Relaxed point defects in NbS2I2 (C2/m)

Each is one defect in a periodic cell, named by the atoms that it adds and removes. Nearby atoms may have rearranged, and its site needn't be the most stable one. Unless it was free, the lattice is the bulk crystal's, which may come from another functional.

One interstitial H atom (HI20Nb10S20, charge +1), loosely relaxed in r2SCAN+rVV10:
51
Lattice="0 -11.6925 0 -9.5704 0 6.8361 -8.2499 -5.8462 -7.059" pbc="T T T"
Nb -8.285 -16.169 -7.012
Nb -8.248 -7.321 -7.048
I -7.008 -9.423 -5.352
I -6.952 -13.963 -5.211
S -8.146 -5.924 -4.974
H -5.982 -14.291 -3.669
S -14.448 -11.725 -2.187
S -7.381 -11.661 -2.196
S -10.897 -5.856 -2.186
S -3.697 -5.909 -2.16
I -4.849 -13.98 -1.904
I -11.95 -13.995 -1.832
I -11.968 -9.38 -1.83
I -4.822 -9.404 -1.76
I -15.492 -8.162 -1.84
I -8.394 -8.147 -1.793
I -8.432 -3.536 -1.792
I -15.514 -15.248 -1.733
S -5.383 -5.892 -1.055
S -16.074 -11.698 -1.006
S -9.01 -11.679 -1.018
S -12.537 -5.867 -1.022
S -1.824 -11.739 -0.922
Nb -7.166 -13.119 -0.164
Nb -14.234 -10.257 -0.161
Nb -14.194 -13.118 -0.138
Nb -7.159 -10.263 -0.135
Nb -10.69 -7.289 -0.144
Nb -3.572 -7.308 -0.089
Nb -3.574 -4.465 -0.117
Nb -10.705 -4.428 -0.14
S -12.368 -11.667 0.711
S -5.306 -11.694 0.707
S -8.858 -5.855 0.745
S -16.026 -5.883 0.763
S -1.76 -5.872 0.839
I -9.408 -14.013 1.51
I -9.427 -9.39 1.54
I -12.984 -8.161 1.507
I -5.876 -8.186 1.528
I -5.909 -3.575 1.468
I -12.986 -3.55 1.533
I -2.332 -9.396 1.617
I -2.347 -2.36 1.562
S -13.99 -11.659 1.897
S -6.931 -11.725 1.891
S -10.5 -5.859 1.904
S -3.437 -5.862 1.95
S -9.711 -11.712 4.814
I -10.839 -3.546 5.136
I -10.78 -8.189 5.2

One interstitial H atom (HI20Nb10S20, charge -1), relaxed in r2SCAN+rVV10:
51
Lattice="0 -11.6925 0 -9.5704 0 6.8361 -8.2499 -5.8462 -7.059" pbc="T T T"
Nb -8.253 -16.137 -7.046
Nb -8.253 -7.296 -7.047
I -7.039 -14.111 -5.35
I -7.047 -9.331 -5.361
S -8.105 -5.872 -4.998
S -7.24 -11.717 -2.189
S -14.328 -11.716 -2.136
S -10.873 -5.869 -2.146
S -3.716 -5.869 -2.086
I -11.97 -14.167 -1.852
I -11.977 -9.261 -1.856
I -15.498 -15.253 -1.803
I -15.497 -8.175 -1.798
I -8.358 -8.163 -1.772
I -8.365 -3.575 -1.781
I -4.793 -9.387 -1.75
I -4.788 -2.349 -1.74
S -8.909 -11.719 -1.062
S -16.033 -11.72 -1.048
S -12.506 -5.873 -0.971
S -5.378 -5.874 -0.955
S -1.829 -11.715 -0.928
H -11.365 -11.711 -0.549
Nb -14.208 -13.101 -0.054
Nb -7.098 -13.149 -0.128
Nb -14.214 -10.333 -0.054
Nb -7.101 -10.288 -0.126
Nb -10.667 -7.298 -0.107
Nb -10.671 -4.442 -0.107
Nb -3.552 -7.302 -0.041
Nb -3.557 -4.441 -0.039
S -12.169 -11.714 0.552
S -16.007 -5.872 0.718
S -5.267 -11.717 0.768
S -8.818 -5.867 0.77
S -1.734 -5.869 0.89
I -9.398 -14.006 1.535
I -9.4 -9.43 1.531
I -2.345 -9.43 1.629
I -12.938 -8.181 1.579
I -5.87 -8.186 1.581
I -12.946 -3.572 1.569
I -5.881 -3.567 1.577
I -2.342 -2.318 1.634
S -14.426 -11.717 1.934
S -6.916 -11.719 1.92
S -10.453 -5.871 1.943
S -3.402 -5.874 2.013
S -9.728 -11.715 4.789
I -10.794 -8.158 5.177
I -10.804 -3.577 5.169

One interstitial H atom (HI20Nb10S20, atomic moments summing to 0.8 μB), loosely relaxed in r2SCAN+rVV10:
51
Lattice="0 -11.6925 0 -9.5704 0 6.8361 -8.2499 -5.8462 -7.059" pbc="T T T"
Nb -8.258 -16.139 -7.044
Nb -8.259 -7.298 -7.046
I -7.03 -14.093 -5.351
I -7.033 -9.348 -5.362
S -8.105 -5.874 -4.996
S -7.252 -11.716 -2.176
S -14.297 -11.715 -2.095
S -10.859 -5.869 -2.15
S -3.711 -5.869 -2.09
I -11.978 -9.268 -1.855
I -15.487 -15.247 -1.791
I -11.975 -14.157 -1.848
I -15.487 -8.184 -1.786
I -8.362 -8.167 -1.769
I -8.366 -3.57 -1.776
I -4.791 -9.4 -1.744
I -4.788 -2.34 -1.738
S -16.017 -11.722 -1.036
S -8.914 -11.717 -1.043
S -12.494 -5.872 -0.979
S -5.374 -5.873 -0.96
S -1.825 -11.718 -0.931
H -11.42 -11.708 -0.589
Nb -14.201 -13.18 -0.06
Nb -7.1 -13.148 -0.116
Nb -14.205 -10.253 -0.062
Nb -7.102 -10.287 -0.116
Nb -10.653 -7.296 -0.107
Nb -10.656 -4.444 -0.107
Nb -3.549 -7.302 -0.045
Nb -3.552 -4.441 -0.043
S -12.203 -11.711 0.523
S -16.007 -5.873 0.721
S -5.271 -11.717 0.782
S -8.814 -5.868 0.784
S -1.73 -5.87 0.882
I -9.414 -14.004 1.543
I -9.413 -9.43 1.54
I -2.328 -9.421 1.631
I -12.961 -8.172 1.56
I -5.868 -8.182 1.583
I -12.963 -3.575 1.557
I -5.877 -3.569 1.578
I -2.326 -2.327 1.64
S -14.474 -11.719 1.874
S -6.921 -11.719 1.931
S -10.456 -5.87 1.946
S -3.397 -5.874 2.007
S -9.718 -11.718 4.792
I -10.791 -8.162 5.168
I -10.794 -3.58 5.163
